Relaxed structures: P42/nmc HfO2(100) on Imma Zn2SnO4(100) [spinel (110)]

3 cells of HfO2(100) on 1 of Zn2SnO4(100), with [011] along [010]; the film is strained by +0.2% and −2.1% in the plane and +0.7% along its normal. The learned potential PET-MAD placed the film on the substrate, for up to three pairs of terminations. DFT then relaxed up to 6 Å on each side of the interface, with the rest of the substrate held and the rest of the film rigid, and the same atoms of each slab alone.

The strained slab of P42/nmc HfO2(100) alone (33 Hf and 66 O atoms), relaxed in r2SCAN+rVV10:
99
Lattice="6.236 0 0 0 8.6596 0 0 0 32" pbc="T T F"
O 1.654 0.839 6.907
O 3.732 3.726 6.907
O 5.811 6.612 6.907
O 5.907 2.223 6.962
O 1.75 5.109 6.962
O 3.829 7.996 6.962
Hf 5.922 0.052 7.227
Hf 1.765 2.938 7.227
Hf 3.843 5.825 7.227
Hf 2.76 0.074 8.532
Hf 4.839 2.96 8.532
Hf 0.682 5.847 8.532
O 4.886 0.751 8.791
O 2.841 2.196 8.776
O 0.728 3.638 8.79
O 4.919 5.083 8.776
O 2.807 6.524 8.791
O 0.762 7.969 8.776
O 5.345 2.595 10.568
O 1.188 5.481 10.568
O 3.266 8.368 10.568
Hf 5.618 0.3 10.71
O 1.201 1.173 10.708
Hf 1.461 3.186 10.71
O 3.28 4.059 10.708
Hf 3.539 6.073 10.71
O 5.358 6.946 10.708
Hf 2.431 0.291 12.408
O 4.713 0.884 12.408
O 2.633 2.337 12.411
Hf 4.51 3.177 12.408
O 0.555 3.771 12.408
O 4.712 5.224 12.411
Hf 0.353 6.064 12.408
O 2.634 6.657 12.408
O 0.554 8.111 12.411
Hf 5.567 0.325 14.203
O 1.208 1.163 14.206
O 5.361 2.612 14.204
Hf 1.409 3.211 14.203
O 3.286 4.049 14.206
O 1.204 5.499 14.204
Hf 3.488 6.098 14.203
O 5.365 6.936 14.206
O 3.283 8.385 14.204
Hf 2.431 0.291 15.998
O 4.713 0.884 15.998
O 2.633 2.337 16
Hf 4.51 3.177 15.998
O 0.555 3.771 15.998
O 4.712 5.224 16
Hf 0.353 6.064 15.998
O 2.634 6.657 15.998
O 0.554 8.111 16
Hf 5.567 0.325 17.793
O 1.208 1.163 17.795
O 5.361 2.612 17.793
Hf 1.409 3.211 17.793
O 3.286 4.049 17.795
O 1.204 5.499 17.793
Hf 3.488 6.098 17.793
O 5.365 6.936 17.795
O 3.283 8.385 17.793
Hf 2.431 0.291 19.587
O 4.713 0.884 19.587
O 2.633 2.337 19.59
Hf 4.51 3.177 19.587
O 0.555 3.771 19.587
O 4.712 5.224 19.59
Hf 0.353 6.064 19.587
O 2.634 6.657 19.587
O 0.554 8.111 19.59
Hf 5.618 0.306 21.283
O 1.196 1.179 21.289
Hf 1.461 3.192 21.283
O 3.275 4.066 21.289
Hf 3.539 6.079 21.283
O 5.353 6.952 21.289
O 5.331 2.595 21.432
O 1.174 5.481 21.432
O 3.252 8.368 21.432
O 4.89 0.744 23.206
O 2.846 2.189 23.237
O 0.733 3.63 23.206
O 4.925 5.076 23.237
O 2.812 6.517 23.206
O 0.768 7.962 23.237
Hf 2.761 0.071 23.474
Hf 4.839 2.958 23.474
Hf 0.682 5.844 23.474
Hf 5.92 0.051 24.781
Hf 1.762 2.937 24.781
Hf 3.841 5.824 24.781
O 5.902 2.223 25.044
O 1.745 5.11 25.044
O 3.824 7.996 25.044
O 1.647 0.841 25.109
O 3.726 3.727 25.109
O 5.804 6.614 25.109

The interface (33 Hf, 130 O, 16 Sn and 32 Zn atoms), relaxed in r2SCAN+rVV10:
211
Lattice="6.236 0 0 0 8.6596 0 0 0 57.6" pbc="T T F"
O 4.678 8.449 6.988
O 1.559 8.485 7.031
Zn 4.679 6.546 7.192
Sn 0.044 0.073 8.266
Sn 3.076 0.074 8.264
O 3.232 6.504 8.41
O 6.124 6.5 8.411
O 0.079 2.069 8.497
O 3.04 2.07 8.497
Zn 1.561 5.753 8.779
Zn 4.679 2.835 8.857
O 4.678 8.624 9.741
O 1.56 8.603 9.785
Zn 1.561 2.143 9.851
Zn 4.676 6.604 10.014
O 1.56 4.321 10.069
O 4.676 4.372 10.069
Zn 4.676 1.171 11.381
O 0.1 2.283 11.443
O 3.015 2.283 11.444
O 3.209 6.367 11.445
O 6.143 6.367 11.444
Zn 1.559 7.493 11.415
Sn 3.12 4.318 11.462
Sn 6.234 4.318 11.461
O 1.559 4.324 12.844
O 4.677 4.335 12.844
Zn 1.559 2.165 12.941
Zn 4.677 6.495 12.941
O 1.559 0.006 13.038
O 4.677 8.654 13.038
Sn 0 0 14.437
Sn 3.118 0 14.437
O 0.106 2.038 14.437
O 3.013 2.038 14.437
Zn 4.677 3.108 14.437
Zn 1.559 5.552 14.437
O 3.224 6.622 14.437
O 6.13 6.622 14.437
O 1.559 0.006 15.836
O 4.677 8.654 15.836
Zn 1.559 2.165 15.933
Zn 4.677 6.495 15.933
O 1.559 4.324 16.03
O 4.677 4.335 16.03
Zn 4.677 1.222 17.429
O 0.106 2.292 17.429
O 3.013 2.292 17.429
Sn 0 4.33 17.429
Sn 3.118 4.33 17.429
O 3.224 6.368 17.429
O 6.13 6.368 17.429
Zn 1.559 7.438 17.429
O 1.559 4.324 18.828
O 4.677 4.335 18.828
Zn 1.559 2.165 18.925
Zn 4.677 6.495 18.925
O 1.559 0.006 19.022
O 4.677 8.654 19.022
Sn 0 0 20.421
Sn 3.118 0 20.421
O 0.106 2.038 20.421
O 3.013 2.038 20.421
Zn 4.677 3.108 20.421
Zn 1.559 5.552 20.421
O 3.224 6.622 20.421
O 6.13 6.622 20.421
O 1.559 0.006 21.82
O 4.677 8.654 21.82
Zn 1.559 2.165 21.917
Zn 4.677 6.495 21.917
O 1.559 4.324 22.014
O 4.677 4.335 22.014
Zn 4.677 1.222 23.413
O 0.106 2.292 23.413
O 3.013 2.292 23.413
Sn 0 4.33 23.413
Sn 3.118 4.33 23.413
O 3.224 6.368 23.413
O 6.13 6.368 23.413
Zn 1.559 7.438 23.413
O 1.559 4.324 24.813
O 4.677 4.335 24.813
Zn 1.559 2.165 24.909
Zn 4.677 6.495 24.909
O 1.559 0.006 25.006
O 4.677 8.654 25.006
O 0.091 2.036 26.396
O 3.021 2.027 26.381
Zn 4.668 3.143 26.399
Zn 1.563 5.534 26.426
O 3.234 6.619 26.408
O 6.125 6.621 26.429
Sn 3.116 8.646 26.4
Sn 0 8.653 26.389
O 4.683 0.028 27.801
Zn 1.556 2.247 27.83
O 1.551 8.656 27.792
O 1.559 4.329 28.038
O 4.682 4.284 28.029
Zn 4.69 6.531 28.022
Zn 4.712 1.529 29.063
Zn 1.513 7.148 29.055
O 2.961 2.256 29.309
O 0.212 2.227 29.397
O 6.112 6.319 29.415
O 3.209 6.4 29.353
Sn 6.218 4.31 29.487
Sn 3.141 4.393 29.471
O 4.643 3.768 30.695
Zn 1.779 2.009 30.822
O 1.575 4.536 30.801
O 3.154 1.693 32.267
O 0.84 2.484 32.339
O 1.274 7.689 32.263
O 5.161 0.347 32.441
Hf 5.06 2.633 32.573
Hf 1.223 5.67 32.597
O 3.294 6.158 32.665
O 5.696 4.63 32.79
Hf 3.213 8.284 32.788
Hf 1.985 2.538 34.097
O 3.936 3.352 34.133
Hf 0.021 8.472 34.064
O 1.825 4.629 34.199
Hf 4.467 5.439 34.245
O 2.041 0.422 34.333
O 0.111 6.447 34.315
O 6.061 1.954 34.351
O 4.198 7.699 34.424
O 5.602 4.489 36.005
O 5.706 0.17 36.097
O 1.45 2.976 36.097
Hf 1.276 5.318 36.123
O 3.494 5.81 36.064
O 3.547 1.575 36.192
Hf 5.388 2.417 36.209
Hf 3.292 8.226 36.218
O 1.521 7.312 36.314
O 2.115 0.391 37.919
O 0.035 1.845 37.916
Hf 2.317 2.438 37.916
O 4.194 3.278 37.919
O 2.114 4.731 37.916
Hf 4.395 5.325 37.916
O 0.036 6.164 37.919
O 4.193 7.618 37.916
Hf 0.238 8.211 37.916
O 5.622 0.116 39.711
O 3.54 1.566 39.713
Hf 5.417 2.404 39.711
O 1.465 3.003 39.711
O 5.619 4.452 39.713
Hf 1.26 5.29 39.711
O 3.544 5.889 39.711
O 1.462 7.339 39.713
Hf 3.338 8.177 39.711
O 2.115 0.391 41.508
O 0.035 1.845 41.506
Hf 2.317 2.438 41.505
O 4.194 3.278 41.508
O 2.114 4.731 41.506
Hf 4.395 5.325 41.505
O 0.036 6.164 41.508
O 4.193 7.618 41.506
Hf 0.238 8.211 41.505
O 5.622 0.116 43.301
O 3.54 1.566 43.303
Hf 5.417 2.404 43.3
O 1.465 3.003 43.301
O 5.619 4.452 43.303
Hf 1.26 5.29 43.3
O 3.544 5.889 43.301
O 1.462 7.339 43.303
Hf 3.338 8.177 43.3
O 2.115 0.391 45.098
O 0.035 1.845 45.095
Hf 2.317 2.438 45.095
O 4.194 3.278 45.098
O 2.114 4.731 45.095
Hf 4.395 5.325 45.095
O 0.036 6.164 45.098
O 4.193 7.618 45.095
Hf 0.238 8.211 45.095
O 3.552 1.55 46.797
Hf 5.366 2.423 46.791
O 5.631 4.436 46.797
Hf 1.208 5.309 46.791
O 1.474 7.323 46.797
Hf 3.287 8.196 46.791
O 5.653 0.134 46.94
O 1.495 3.021 46.94
O 3.574 5.907 46.94
O 1.902 0.539 48.745
O 6.093 1.985 48.713
O 3.98 3.426 48.745
O 1.936 4.872 48.713
O 6.059 6.313 48.745
O 4.015 7.758 48.713
Hf 1.987 2.657 48.982
Hf 4.066 5.544 48.982
Hf 6.145 8.431 48.982
Hf 5.064 2.678 50.289
Hf 0.907 5.564 50.289
Hf 2.985 8.451 50.289
O 5.082 0.505 50.552
O 3.101 1.888 50.617
O 0.924 3.392 50.552
O 5.18 4.774 50.617
O 3.003 6.278 50.552
O 1.022 7.661 50.617
